Relaxed surfaces of Y6In3O (Cmc21)

Miller indices refer to the conventional cell with roughly a = 12.3 Å, b = 14.2 Å, c = 6.3 Å. A slab's termination, or an adsorbate's site, needn't be the most stable one. Unless it was free, the lattice is the bulk crystal's, which may come from another functional.

A (150) slab (48 In, 16 O and 96 Y atoms), relaxed in r2SCAN:
160
Lattice="6.335 0 0 0 62.4306 0 0 0 26.1668" pbc="T T F"
Y 4.252 27.182 7.838
Y 4.252 58.397 7.838
In 6.114 3.448 8.238
In 6.114 34.664 8.238
O 0.192 11.259 8.279
O 0.192 42.474 8.279
Y 4.234 0.972 8.567
Y 4.234 32.187 8.567
Y 1.035 9.344 8.7
Y 1.035 40.559 8.7
In 0.386 6.206 8.769
Y 4.184 15.243 8.811
In 0.386 37.421 8.769
Y 4.184 46.459 8.811
Y 2.949 4.315 8.946
Y 4.465 11.158 8.85
Y 1.033 17.008 8.869
In 2.58 29.535 8.903
Y 2.949 35.531 8.946
Y 4.465 42.373 8.85
Y 1.033 48.223 8.869
In 2.58 60.75 8.903
Y 0.146 23.449 9.027
Y 0.146 54.664 9.027
In 3.258 21.817 9.09
In 3.258 53.032 9.09
Y 1.12 12.987 9.207
Y 1.12 44.203 9.207
Y 1.058 26.829 9.275
Y 1.058 58.044 9.275
O 3.102 17.067 9.48
In 3.299 24.696 9.457
In 5.676 29.467 9.521
O 3.102 48.282 9.48
In 3.299 55.911 9.457
In 5.676 60.682 9.521
Y 4.245 18.938 9.674
Y 4.245 50.153 9.674
Y 1.067 0.916 9.989
Y 4.154 7.745 10.031
Y 1.067 32.131 9.989
Y 4.154 38.96 10.031
O 0.213 22.939 11.123
O 0.213 54.154 11.123
In 6.324 15.167 11.159
In 6.324 46.382 11.159
In 3.467 2.402 11.379
In 2.515 10.291 11.409
Y 1.142 20.941 11.411
In 3.467 33.617 11.379
In 2.515 41.506 11.409
Y 1.142 52.157 11.411
Y 0.159 4.025 11.464
Y 4.346 27.028 11.501
Y 0.159 35.24 11.464
Y 4.346 58.243 11.501
Y 1.022 7.375 11.624
Y 4.07 13.087 11.578
Y 1.022 38.59 11.624
Y 4.07 44.302 11.578
In 5.618 10.119 11.765
Y 2.952 16.47 11.843
In 0.047 18.003 11.758
In 5.618 41.334 11.765
Y 2.952 47.685 11.843
In 0.047 49.218 11.758
Y 4.471 22.825 11.851
Y 1.414 29.084 11.911
Y 4.471 54.041 11.851
Y 1.414 60.299 11.911
In 3.409 5.32 12.071
In 3.409 36.535 12.071
Y 1.238 24.626 12.239
Y 1.238 55.842 12.239
Y 4.516 30.788 12.328
Y 4.516 62.003 12.328
O 3.491 28.825 12.562
O 3.491 60.04 12.562
Y 0.907 12.677 12.96
Y 0.907 43.892 12.96
Y 4.074 19.617 13.207
Y 4.074 50.832 13.207
O 0.323 3.469 13.604
O 0.323 34.684 13.604
Y 1.348 1.507 13.839
Y 1.348 32.722 13.839
Y 4.406 7.668 13.928
Y 4.406 38.883 13.928
In 0.241 26.975 14.096
In 0.241 58.19 14.096
Y 4.582 3.21 14.256
Y 1.303 9.469 14.316
Y 6.119 15.824 14.324
Y 4.582 34.426 14.256
Y 1.303 40.684 14.316
Y 6.119 47.039 14.324
In 3.215 14.291 14.409
In 2.45 22.175 14.401
In 3.215 45.506 14.409
In 2.45 53.39 14.401
Y 4.189 24.919 14.543
Y 4.189 56.134 14.543
Y 0.903 19.207 14.589
Y 0.903 50.422 14.589
Y 1.179 5.266 14.666
Y 3.326 28.269 14.703
Y 1.179 36.482 14.666
Y 3.326 59.485 14.703
Y 4.31 11.353 14.755
In 5.683 22.003 14.758
In 0.299 29.892 14.787
Y 4.31 42.568 14.755
In 5.683 53.218 14.758
In 0.299 61.108 14.787
O 3.381 9.355 15.044
In 3.157 17.127 15.008
O 3.381 40.57 15.044
In 3.157 48.342 15.008
Y 0.987 24.549 16.136
Y 0.987 55.764 16.136
Y 4.235 0.163 16.178
Y 4.235 31.378 16.178
Y 1.077 13.356 16.492
Y 1.077 44.571 16.492
In 2.508 2.827 16.646
In 2.508 34.043 16.646
In 0.132 7.598 16.71
O 6.269 15.227 16.687
In 0.132 38.814 16.71
O 6.269 46.443 16.687
Y 4.225 5.465 16.891
Y 4.225 36.681 16.891
Y 4.288 19.307 16.96
Y 4.288 50.522 16.96
Y 3.314 8.845 17.14
In 0.09 10.477 17.077
Y 3.314 40.061 17.14
In 0.09 41.693 17.077
Y 6.116 27.979 17.221
Y 6.116 59.194 17.221
In 5.747 2.759 17.264
Y 4.201 15.286 17.298
Y 1.297 21.137 17.317
In 5.747 33.974 17.264
Y 4.201 46.501 17.298
Y 1.297 52.352 17.317
Y 1.016 17.051 17.356
In 3.553 26.088 17.397
Y 1.016 48.266 17.356
In 3.553 57.304 17.397
Y 4.203 22.95 17.467
Y 4.203 54.165 17.467
Y 1.066 0.107 17.6
Y 1.066 31.322 17.6
O 3.359 21.035 17.888
In 2.947 28.846 17.929
O 3.359 52.25 17.888
In 2.947 60.061 17.929
Y 1.084 5.112 18.329
Y 1.084 36.327 18.329

A (201) slab (36 In, 12 O and 72 Y atoms), relaxed in r2SCAN with the first 46 atoms held:
120
Lattice="14.1953 0 0 0 17.5606 0 0 0 28.1213" pbc="T T F"
Y 5.816 1.913 11.56
Y 12.914 10.693 11.56
O 3.559 2.057 11.698
O 10.657 10.837 11.698
Y 7.781 7.246 12.036
Y 0.683 16.026 12.036
Y 11.417 2.871 12.479
Y 0.683 6.818 12.482
Y 4.319 11.651 12.479
Y 7.781 15.598 12.482
In 8.814 1.005 12.706
In 1.716 9.785 12.706
In 5.382 5.306 12.799
In 12.479 14.087 12.799
Y 11.232 6.366 13.189
Y 4.135 15.146 13.189
In 0.301 3.679 13.255
In 7.399 12.46 13.255
Y 2.963 1.438 13.749
Y 10.061 10.218 13.749
Y 8.379 4.198 13.753
Y 1.282 12.978 13.753
O 10.636 4.343 13.892
O 3.538 13.123 13.892
Y 13.512 0.751 14.23
Y 6.414 9.531 14.23
Y 6.414 0.323 14.676
Y 2.779 5.156 14.673
Y 13.512 9.103 14.676
Y 9.876 13.937 14.673
In 5.382 3.29 14.899
In 12.479 12.071 14.899
In 8.814 7.592 14.992
In 1.716 16.372 14.992
In 13.894 5.965 15.448
Y 2.963 8.652 15.382
In 6.796 14.745 15.448
Y 10.061 17.432 15.382
Y 11.232 3.724 15.942
Y 5.816 6.483 15.946
Y 4.135 12.504 15.942
Y 12.914 15.264 15.946
O 3.559 6.628 16.085
O 10.657 15.408 16.085
Y 0.683 3.036 16.423
Y 7.781 11.817 16.423
Y 0.897 2.314 8.067
Y 4.43 6.894 8.06
Y 7.995 11.094 8.067
Y 11.528 15.674 8.06
In 4.025 3.489 8.18
In 11.123 12.269 8.18
Y 6.192 1.46 8.277
Y 13.289 10.24 8.277
In 1.707 5.408 8.377
In 8.804 14.188 8.377
In 7.38 7.934 8.867
In 0.283 16.714 8.867
Y 11.541 1.732 9.046
Y 4.443 10.512 9.046
O 3.729 8.462 9.357
O 10.827 17.242 9.357
Y 1.51 8.289 9.599
Y 8.607 17.07 9.599
Y 6.447 4.915 9.859
Y 10.078 5.599 9.895
Y 13.545 13.695 9.859
Y 2.981 14.379 9.895
Y 13.455 4.637 10.149
Y 6.357 13.418 10.149
Y 2.92 0.633 10.164
In 8.668 2.7 10.168
Y 10.018 9.413 10.164
In 1.57 11.48 10.168
In 12.615 7.699 10.333
In 5.518 16.479 10.333
In 14.051 1.486 11.052
Y 2.834 4.042 11.086
In 6.953 10.266 11.052
Y 9.932 12.822 11.086
Y 4.25 7.884 11.537
Y 11.348 16.665 11.537
Y 7.813 2.678 16.94
Y 11.41 7.367 16.878
Y 0.716 11.458 16.94
Y 4.312 16.148 16.878
In 8.756 5.584 17.03
In 1.658 14.365 17.03
In 12.43 0.997 17.078
In 5.333 9.778 17.078
Y 4.24 2.166 17.631
Y 11.338 10.946 17.631
In 0.319 8.389 17.773
In 7.417 17.17 17.773
Y 3.007 6.13 18.12
Y 10.105 14.91 18.12
Y 8.412 8.681 18.153
Y 1.314 17.461 18.153
O 3.599 0.114 18.402
O 10.697 8.895 18.402
Y 13.678 5.487 18.6
Y 6.58 14.267 18.6
In 1.857 3.38 19.214
In 8.955 12.16 19.214
Y 6.467 5.036 19.255
In 5.4 7.911 19.309
Y 13.564 13.817 19.255
In 12.498 16.691 19.309
Y 9.872 1.014 19.363
Y 2.774 9.794 19.363
Y 10.359 4.533 19.499
Y 3.262 13.313 19.499
In 6.811 1.98 19.776
Y 13.087 2.275 19.84
In 13.909 10.76 19.776
Y 5.989 11.055 19.84
Y 11.946 8.355 20.023
Y 4.848 17.135 20.023
O 11.003 2.624 20.201
O 3.905 11.404 20.201

A (001) slab (24 In, 8 O and 48 Y atoms), relaxed in r2SCAN with the first 30 atoms held:
80
Lattice="12.1591 0 0 0 14.1953 0 0 0 27.2513" pbc="T T F"
Y 3.349 0.683 11.828
Y 8.81 0.683 11.828
Y 2.731 7.781 11.828
Y 9.428 7.781 11.828
Y 1.908 4.135 11.991
Y 10.251 4.135 11.991
Y 4.171 11.232 11.991
Y 7.988 11.232 11.991
Y 6.08 2.779 12.146
Y 0 9.876 12.146
In 0 6.796 13.266
In 6.08 13.894 13.266
Y 6.08 5.816 13.985
Y 0 12.914 13.985
In 1.456 1.716 14.124
In 10.703 1.716 14.124
In 4.624 8.814 14.124
In 7.535 8.814 14.124
O 6.08 3.559 14.185
O 0 10.657 14.185
Y 2.731 6.414 14.996
Y 9.428 6.414 14.996
Y 3.349 13.512 14.996
Y 8.81 13.512 14.996
Y 4.171 2.963 15.159
Y 7.988 2.963 15.159
Y 1.908 10.061 15.159
Y 10.251 10.061 15.159
Y 0 4.319 15.313
Y 6.08 11.417 15.313
O 6.08 3.633 7.99
O 0 10.731 7.99
Y 6.08 5.773 8.126
Y 0 12.87 8.126
In 1.523 1.605 8.202
In 10.636 1.605 8.202
In 4.556 8.702 8.202
In 7.603 8.702 8.202
Y 2.724 6.326 8.669
Y 9.435 6.326 8.669
Y 3.356 13.424 8.669
Y 8.804 13.424 8.669
Y 4.236 2.949 8.869
Y 7.923 2.949 8.869
Y 1.843 10.047 8.869
Y 10.316 10.047 8.869
Y 0 4.231 9.015
Y 6.08 11.328 9.015
In 6.08 0.279 9.948
In 0 7.376 9.948
In 4.582 5.37 11.044
In 7.577 5.37 11.044
In 1.497 12.468 11.044
In 10.662 12.468 11.044
Y 0 1.298 11.065
O 0 3.577 11.056
Y 6.08 8.396 11.065
O 6.08 10.675 11.056
In 6.08 0.362 16.414
In 0 7.46 16.414
Y 0 1.141 16.964
Y 6.08 8.239 16.964
In 4.642 5.343 17.237
In 7.517 5.343 17.237
In 1.438 12.44 17.237
In 10.722 12.44 17.237
O 0 3.367 17.36
O 6.08 10.465 17.36
Y 1.936 4.002 18.174
Y 10.223 4.002 18.174
Y 4.143 11.1 18.174
Y 8.016 11.1 18.174
Y 3.423 0.536 18.3
Y 8.736 0.536 18.3
Y 2.657 7.634 18.3
Y 9.502 7.634 18.3
Y 6.08 2.774 18.522
Y 0 9.871 18.522
In 0 6.45 19.363
In 6.08 13.548 19.363

A (311) slab (48 In, 16 O and 96 Y atoms), relaxed in r2SCAN with the first 68 atoms held:
160
Lattice="15.5448 0 0 -7.7453 21.1908 0 0 0 27.7702" pbc="T T F"
Y 2.003 5.397 11.369
Y 0.943 8.807 11.428
Y 5.902 15.993 11.369
Y 4.843 19.403 11.428
Y 12.367 2.27 11.508
Y 0.722 12.866 11.508
In 9.289 3.318 11.689
Y 11.182 5.911 11.729
Y 9.785 9.198 11.702
In -2.356 13.913 11.689
Y -0.463 16.507 11.729
Y -1.86 19.794 11.702
Y 9.282 0.17 11.795
Y -2.363 10.765 11.795
Y 7.658 6.273 11.982
Y -3.987 16.869 11.982
In 4.864 4.541 12.546
In 8.764 15.137 12.546
O 1.884 7.183 12.62
O 9.637 7.176 12.615
In 6.708 9.726 12.624
O -2.008 17.772 12.615
O 5.784 17.779 12.62
In -4.937 20.322 12.624
Y 0.219 2.894 12.949
Y 4.118 13.489 12.949
In -2.007 7.777 13.036
Y 4.027 7.787 13.043
In 1.892 18.373 13.036
Y 7.926 18.382 13.043
Y 6.743 2.083 13.135
Y 10.643 12.678 13.135
In 13.928 0.355 13.481
In 2.283 10.95 13.481
Y 13.224 4.806 14.289
Y 1.579 15.402 14.289
Y 0.943 6.617 14.553
In 11.696 9.945 14.555
Y 4.843 17.213 14.553
In 0.051 20.541 14.555
Y 10.006 2.95 14.747
Y -0.579 10.135 14.688
Y -1.639 13.545 14.747
Y 3.321 20.731 14.688
Y 9.785 7.008 14.827
Y -1.86 17.604 14.827
Y 4.7 0.054 15.048
Y 3.304 3.341 15.021
In 6.708 8.056 15.009
Y 8.6 10.649 15.048
Y 7.204 13.936 15.021
In -4.937 18.651 15.009
Y 6.7 4.908 15.115
Y -4.945 15.503 15.115
Y 1.177 0.416 15.302
Y 5.077 11.011 15.302
O 3.156 1.319 15.934
O 10.948 1.326 15.939
In 0.226 3.869 15.944
In 2.283 9.279 15.866
O -0.697 11.921 15.939
O 7.056 11.914 15.934
In 4.126 14.464 15.944
In 6.182 19.875 15.866
Y -2.363 7.632 16.268
Y 1.537 18.227 16.268
In 7.056 1.92 16.356
In 10.956 12.515 16.356
Y 6.614 5.931 7.697
Y -5.031 16.526 7.697
Y 4.581 0.74 7.957
Y 8.481 11.336 7.957
In 1.442 0.532 8.083
In 5.342 11.127 8.083
Y 13.827 1.403 8.295
Y 3.415 4.185 8.266
Y 2.182 11.998 8.295
Y 7.315 14.781 8.266
Y 0.241 6.127 8.404
Y 3.259 8.14 8.414
In 0.287 9.507 8.445
Y 4.141 16.723 8.404
Y 7.159 18.735 8.414
In 4.187 20.102 8.445
Y 10.019 7.766 8.454
Y -1.626 18.362 8.454
Y 12.382 4.723 8.739
Y 0.737 15.318 8.739
Y 10.16 1.719 8.857
Y -1.485 12.314 8.857
O 4.434 2.462 9.216
O 12.202 2.551 9.175
In 9.156 4.871 9.154
O 0.557 13.146 9.175
O 8.334 13.058 9.216
In -2.489 15.466 9.154
In 7.344 0.083 9.269
In 11.244 10.678 9.269
Y 6.771 8.797 9.62
Y -4.874 19.393 9.62
In 0.593 3.097 9.659
Y -2.328 8.091 9.699
In 4.492 13.692 9.659
Y 1.572 18.686 9.699
Y 6.483 3.162 9.864
Y 10.383 13.757 9.864
In 4.919 6.256 10.222
In 8.819 16.851 10.222
Y 0.171 0.078 10.928
Y 4.071 10.674 10.928
Y 3.475 1.825 11.178
Y 7.374 12.421 11.178
In -1.227 5.314 11.25
In 2.673 15.91 11.25
Y 13.087 1.933 16.433
Y 1.442 12.528 16.433
Y 4.101 6.782 16.459
Y 8.001 17.378 16.459
In 11.36 5.017 16.745
In -0.285 15.612 16.745
Y 10.771 9.622 17.566
Y -0.874 20.218 17.566
Y 9.98 0.867 17.837
Y -1.665 11.463 17.837
In 5.174 4.085 17.949
In 9.074 14.68 17.949
Y 8.46 4.344 18.028
Y -3.185 14.94 18.028
Y 3.339 1.271 18.091
Y 7.292 7.658 18.137
Y 7.239 11.866 18.091
Y -4.353 18.254 18.137
In 0.202 2.143 18.389
Y 0.801 7.979 18.408
In 4.102 12.739 18.389
Y 4.701 18.575 18.408
Y 2.078 4.703 18.643
Y -1.427 5.097 18.587
Y 4.143 9.662 18.552
Y 5.978 15.298 18.643
Y 2.473 15.693 18.587
Y 8.043 20.258 18.552
O 8.575 6.197 19.023
O -3.07 16.793 19.023
O 0.466 5.975 19.09
O 4.365 16.571 19.09
In -2.188 8.69 19.157
In 1.712 19.285 19.157
In 11.281 3.472 19.28
In -0.364 14.067 19.28
Y 10.572 6.752 19.392
Y -1.073 17.347 19.392
Y 6.67 1.72 19.534
In 4.373 6.735 19.485
Y 10.57 12.316 19.534
In 8.273 17.33 19.485
Y 13.076 1.031 19.765
In 8.736 9.793 19.796
Y 1.431 11.626 19.765
In -2.909 20.389 19.796

A (221) slab (36 In, 12 O and 72 Y atoms, net moment 0.1 μB), relaxed in r2SCAN with the first 42 atoms held:
120
Lattice="17.5606 0 0 -8.419 16.6874 0 0 0 26.4941" pbc="T T F"
Y 1.173 5.221 11.381
Y -3.036 13.565 11.381
Y 13.119 7.708 11.694
Y 8.909 16.051 11.694
Y 10.381 4.987 11.761
Y 6.172 13.33 11.761
In 13.52 4.255 12.217
In 9.31 12.599 12.217
Y -1.112 2.906 12.529
In 7.414 5.747 12.494
Y -5.322 11.249 12.529
In 3.205 14.091 12.494
In 5.129 1.675 12.555
O -2.418 7.845 12.606
In 0.919 10.019 12.555
O -6.628 16.189 12.606
Y 13.476 0.066 12.787
Y 9.266 8.41 12.787
Y 8.096 2.671 12.908
Y 3.886 11.015 12.908
Y 4.221 4.828 13.156
Y 0.011 13.171 13.156
Y 1.936 1.494 13.674
Y 5.548 8.081 13.669
Y -2.274 9.838 13.674
Y 1.338 16.425 13.669
In 11.234 2.59 13.766
In 7.025 10.934 13.766
Y -1.799 6.26 14.037
Y -6.009 14.604 14.037
Y 2.053 7.551 14.176
Y -2.157 15.895 14.176
In 0.827 4.546 14.438
In -3.382 12.89 14.438
In 16.103 0.473 14.5
O 4.076 6.674 14.46
In 11.893 8.817 14.5
O -0.133 15.018 14.46
Y 12.043 5.618 14.725
Y 7.833 13.961 14.725
Y 14.163 2.915 15.113
Y 9.953 11.259 15.113
Y 9.67 0.409 8.034
Y -6.857 15.593 8.037
Y 4.216 1.474 8.113
Y -2.672 7.265 8.074
Y 0.068 9.789 8.134
In 0.556 6.591 8.531
In -3.676 14.909 8.512
Y 3.375 5.081 8.705
Y -0.796 13.642 8.72
In 7.682 16.236 8.729
In 11.817 7.855 8.784
O 1.96 10.083 8.945
O 6.112 1.703 8.953
In 9.43 3.594 9.102
Y 12.529 4.819 9.116
Y 8.318 13.206 9.136
Y 0.578 2.214 9.182
In 5.215 12.159 9.164
Y -3.678 10.521 9.262
Y 4.413 15.429 9.513
Y 8.64 6.929 9.619
Y 14.502 1.937 9.888
Y 6.392 3.618 9.929
In -1.746 4.86 9.936
Y 10.19 10.265 9.916
Y 2.204 12.012 9.914
In -5.977 13.177 9.945
Y 6.893 0.204 10.291
Y 2.793 8.596 10.252
In 5.392 6.774 10.537
In 1.215 15.253 10.531
O 8.629 8.914 10.617
O 13.003 0.603 10.707
Y 11.046 1.634 10.748
Y 6.623 9.866 10.684
In 3.101 2.81 10.826
In -1.053 11.222 10.764
Y -0.991 7.942 10.973
Y -5.216 16.251 10.963
Y 8.44 5.399 15.404
Y 4.234 13.665 15.442
Y 5.721 2.633 15.466
Y 1.494 10.932 15.469
In 8.756 1.818 15.963
In 4.563 10.15 16.041
Y 11.767 0.607 16.225
In 2.892 3.525 16.274
O 10.524 5.602 16.286
In -3.668 7.74 16.345
In -1.352 11.844 16.271
O 6.333 13.936 16.342
In -7.875 16.103 16.349
Y 7.472 8.917 16.402
Y 4.679 6.301 16.549
Y 0.49 14.488 16.496
Y -0.266 2.563 16.808
Y -4.506 10.895 16.829
Y 3.397 0.461 16.936
Y -0.849 8.806 16.946
Y 10.563 7.689 17.156
Y 6.347 16.031 17.16
Y 0.992 5.764 17.424
In 2.322 8.588 17.417
Y -3.202 14.104 17.437
Y 6.712 12.167 17.513
In 6.604 0.24 17.557
Y 10.748 3.833 17.562
Y -2.492 5.155 17.736
Y -6.671 13.532 17.724
O -0.539 4.384 17.972
O -4.728 12.737 17.973
In 13.525 2.383 18.077
In 9.523 10.712 18.057
In 7.631 6.335 18.196
In 3.243 14.84 18.165
Y 3.019 11.67 18.314
Y 7.24 3.28 18.437
Y 9.551 0.57 18.742

A (112) slab (48 In, 16 O and 96 Y atoms, net moment 3.3 μB), relaxed in r2SCAN with the first 62 atoms held:
160
Lattice="18.6909 0 0 -2.8711 19.5253 0 0 0 27.2847" pbc="T T F"
Y 0.224 14.967 11.461
Y 9.569 14.967 11.461
In 7.095 2.105 11.602
In 16.441 2.105 11.602
In 0.815 11.848 11.609
In 10.16 11.848 11.609
Y 0.973 1.262 11.745
Y 10.319 1.262 11.745
Y 2.698 4.363 11.749
Y 12.043 4.363 11.749
Y 6.065 5.139 11.819
Y 15.411 5.139 11.819
In 3.726 7.398 12.229
In 13.072 7.398 12.229
Y 3.528 13.367 12.182
Y 12.874 13.367 12.182
In -1.079 9.756 12.327
In 8.266 9.756 12.327
In 2.748 16.79 12.356
In 12.094 16.79 12.356
O -0.184 19.463 12.411
O 9.162 19.463 12.411
Y 4.381 1.258 12.987
Y 13.727 1.258 12.987
Y 5.212 10.156 13.111
Y 14.558 10.156 13.111
Y 4.815 19.077 13.4
Y 14.16 19.077 13.4
Y 1.845 9.586 13.642
Y 11.19 9.586 13.642
O 6.658 5.32 13.913
O 16.004 5.32 13.913
In -1.792 14.987 13.881
In 7.554 14.987 13.881
Y -0.972 18.041 13.927
Y 8.373 18.041 13.927
Y 8.372 3.867 14.2
Y 17.718 3.867 14.2
Y 7.447 7.374 14.238
Y 16.792 7.374 14.238
Y 1.66 6.232 14.457
Y 11.005 6.232 14.457
In 2.25 3.113 14.605
In 11.596 3.113 14.605
In 5.66 12.896 14.598
In 15.005 12.896 14.598
Y -0.462 12.052 14.741
Y 8.883 12.052 14.741
Y 1.262 15.154 14.745
Y 10.607 15.154 14.745
Y 4.63 15.929 14.815
Y 13.975 15.929 14.815
Y 4.964 4.632 15.178
Y 14.309 4.632 15.178
In 2.291 18.188 15.225
In 11.636 18.188 15.225
In 0.356 1.021 15.323
In 9.702 1.021 15.323
In 4.184 8.055 15.352
In 13.529 8.055 15.352
O 1.252 10.728 15.407
O 10.597 10.728 15.407
Y 1.911 7.531 7.767
O 6.676 3.294 8.049
O 16.108 3.455 8.037
In -1.575 13.081 8.333
In 7.743 13.097 8.287
Y 10.917 4.4 8.442
Y 7.283 5.287 8.383
Y 16.854 5.427 8.358
Y -0.979 16.057 8.384
Y 8.355 16.066 8.383
Y 1.627 4.197 8.48
Y 8.35 2.026 8.557
Y 17.677 2.049 8.556
In 2.224 1.177 8.673
Y 1.511 12.958 8.713
Y 10.826 13.017 8.744
In 11.653 1.373 8.826
Y 14.24 14.349 8.879
Y 4.886 14.361 8.884
In 5.416 11.167 9.008
Y 8.837 10.151 9.094
In 14.82 11.16 9.057
Y 4.981 2.573 9.212
Y 14.366 2.816 9.153
Y -0.495 10.135 9.154
In 2.208 15.989 9.241
In 11.565 16.034 9.238
In 4.164 5.928 9.258
In 6.791 18.663 9.343
In 13.524 5.994 9.371
O 1.246 8.664 9.377
O 10.436 8.789 9.423
In -2.593 18.604 9.374
Y 3.768 18.789 9.92
Y 13.077 18.843 9.921
Y 12.219 9.806 10.011
Y 2.901 9.949 10.206
Y 6.107 8.306 10.267
Y 15.526 8.304 10.283
Y 0.415 18.362 10.613
Y 9.743 18.356 10.618
Y 9.806 7.243 10.762
In 9.006 4.241 10.94
Y 0.384 7.216 10.912
In -0.326 4.211 10.971
O 5.213 14.253 10.995
O 14.54 14.255 10.993
Y 6.885 12.755 11.406
Y 16.238 12.779 11.439
Y 6.122 16.27 11.378
Y 15.441 16.259 11.393
Y 12.307 12.013 16.04
Y 2.952 12.063 16.029
Y 6.607 1.394 16.127
Y 15.953 1.37 16.127
Y 15.579 10.301 16.416
Y 6.194 10.371 16.428
In 8.93 6.373 16.844
Y 3.15 0.828 16.946
In -0.419 6.384 16.857
Y 12.485 0.784 16.957
Y 0.526 9.416 16.974
Y 9.846 9.411 16.95
O 14.634 16.047 16.959
O 5.302 16.067 16.955
Y 6.915 14.453 17.102
Y 16.332 14.545 17.065
Y 6.013 18.136 17.13
Y 15.367 18.111 17.158
Y 10.205 3.418 17.445
Y 0.854 3.419 17.452
In 10.058 13.798 17.522
In 7.116 4.184 17.563
In 16.451 4.175 17.557
In 0.808 13.799 17.604
Y 9.698 16.903 17.558
Y 0.297 16.982 17.553
Y 2.618 6.651 17.801
Y 11.966 6.669 17.811
Y 5.999 7.15 17.892
Y 15.343 7.14 17.933
Y 3.495 15.413 17.967
In 3.664 9.506 18.102
Y 12.902 15.221 18.051
In -1.16 11.808 18.189
O 2.564 2.406 18.279
O 11.905 2.382 18.266
In 13.026 9.558 18.294
In 2.862 18.642 18.281
In 12.246 18.57 18.264
In 8.154 11.706 18.44
Y 4.231 3.619 18.708
Y 13.559 3.618 18.685
Y 5.001 12.107 19.09
Y 14.559 12.174 19.146
Y 16.442 1.621 19.348
Y 7.121 1.641 19.361
Y 11.171 11.742 19.502

A (331) slab (48 In, 16 O and 96 Y atoms), relaxed in r2SCAN with the first 70 atoms held:
160
Lattice="18.6909 0 0 7.9099 21.1299 0 0 0 25.8332" pbc="T T F"
In 9.702 13.385 11.042
In 19.047 13.385 11.042
Y 8.372 20.293 11.002
Y 17.718 20.293 11.002
Y 6.4 0.397 11.149
Y 15.745 0.397 11.149
Y 10.319 16.715 11.118
Y 19.664 16.715 11.118
In 1.079 2.744 11.198
In 10.425 2.744 11.198
Y 7.501 4.071 11.19
Y 16.846 4.071 11.19
Y 8.882 7.361 11.311
Y 18.228 7.361 11.311
Y 6.648 14.222 11.313
Y 15.993 14.222 11.313
In 5.619 8.632 11.614
In 14.965 8.632 11.614
Y 4.133 3.474 11.69
Y 13.479 3.474 11.69
Y 11.244 10.628 11.835
Y 20.59 10.628 11.835
In 11.596 20.049 11.822
In 20.941 20.049 11.822
Y 13.727 17.593 11.996
Y 23.072 17.593 11.996
Y 12.626 14.198 12.091
Y 21.971 14.198 12.091
Y 3.095 6.712 12.275
Y 12.441 6.712 12.275
O 8.094 5.683 12.538
O 17.439 5.683 12.538
O 12.033 16.254 12.525
O 21.378 16.254 12.525
In 5.162 11.652 12.646
In 14.507 11.652 12.646
In 8.531 1.777 13.187
In 17.876 1.777 13.187
Y 7.686 16.683 13.497
Y 17.031 16.683 13.497
Y 9.808 4.861 13.771
Y 19.153 4.861 13.771
In 9.702 19.083 13.811
In 19.047 19.083 13.811
Y 2.409 1.284 13.886
Y 11.754 1.284 13.886
Y 6.4 6.095 13.918
Y 15.745 6.095 13.918
In 10.425 8.442 13.967
In 19.77 8.442 13.967
Y 7.501 9.769 13.958
Y 16.846 9.769 13.958
Y 8.882 13.059 14.079
Y 18.228 13.059 14.079
Y 15.993 19.92 14.081
Y 25.339 19.92 14.081
In 5.619 14.33 14.383
In 14.965 14.33 14.383
Y 4.133 9.172 14.459
Y 13.479 9.172 14.459
In 3.686 4.617 14.591
In 13.031 4.617 14.591
Y 11.244 16.327 14.603
Y 20.59 16.327 14.603
Y 5.817 2.161 14.765
Y 15.163 2.161 14.765
Y 12.626 19.896 14.86
Y 21.971 19.896 14.86
Y 12.441 12.41 15.043
Y 21.786 12.41 15.043
Y 7.678 5.349 7.996
Y 17.024 5.349 7.996
In 9.614 7.9 8.248
In 18.959 7.9 8.248
In 7.201 12.69 8.297
In 16.546 12.69 8.297
Y 8.785 15.301 8.294
Y 18.131 15.301 8.294
In 9.057 18.52 8.399
In 18.403 18.52 8.399
Y 6.615 8.752 8.495
Y 15.961 8.752 8.495
Y 10.215 11.298 8.523
Y 19.561 11.298 8.523
Y 15.414 19.361 8.451
Y 24.76 19.361 8.451
Y 14.365 15.632 8.729
Y 23.711 15.632 8.729
Y 8.74 1.804 8.772
Y 18.085 1.804 8.772
In 5.635 2.838 8.921
In 14.981 2.838 8.921
Y 12.087 18.573 8.925
Y 21.432 18.573 8.925
In 11.641 14.294 8.984
In 20.987 14.294 8.984
Y 11.075 5.004 9.214
Y 20.42 5.004 9.214
Y 3.044 0.948 9.347
Y 12.39 0.948 9.347
Y 12.504 8.475 9.297
Y 21.849 8.475 9.297
Y 13.772 11.844 9.505
Y 23.117 11.844 9.505
O 11.967 10.558 9.657
O 21.312 10.558 9.657
O 15.94 21.057 9.682
O 25.286 21.057 9.682
In 5.149 5.992 9.82
In 14.494 5.992 9.82
In 7.143 17.244 10.435
In 16.489 17.244 10.435
Y 7.715 10.942 10.811
Y 17.06 10.942 10.811
O 4.102 0.82 15.262
O 13.448 0.82 15.262
O 8.131 11.356 15.346
O 17.476 11.356 15.346
In 14.52 17.283 15.365
In 23.866 17.283 15.365
In 8.556 7.513 16.023
In 17.902 7.513 16.023
Y 9.118 1.413 16.332
Y 18.463 1.413 16.332
Y 9.972 10.537 16.352
Y 19.317 10.537 16.352
Y 6.381 12.016 16.475
Y 15.727 12.016 16.475
In 1.867 3.624 16.627
In 11.212 3.624 16.627
Y 11.757 6.911 16.593
Y 21.102 6.911 16.593
In 10.311 13.986 16.685
In 19.657 13.986 16.685
Y 8.885 19.052 16.882
Y 18.23 19.052 16.882
Y 7.628 15.735 17.021
Y 16.973 15.735 17.021
In 14.837 20.469 17.034
In 24.182 20.469 17.034
Y 8.273 4.69 17.159
Y 17.619 4.69 17.159
Y 13.397 14.732 17.16
Y 22.743 14.732 17.16
In 13.175 10.413 17.303
In 22.52 10.413 17.303
Y 3.632 0.903 17.351
Y 12.977 0.903 17.351
Y 5.723 7.884 17.365
Y 15.068 7.884 17.365
Y 4.686 4.503 17.66
Y 14.032 4.503 17.66
O 4.157 6.553 17.843
O 13.502 6.553 17.843
Y 12.731 18.17 17.764
Y 22.076 18.17 17.764
O 8.414 17.382 17.883
O 17.76 17.382 17.883
In 6.569 2.124 18.02
In 15.914 2.124 18.02
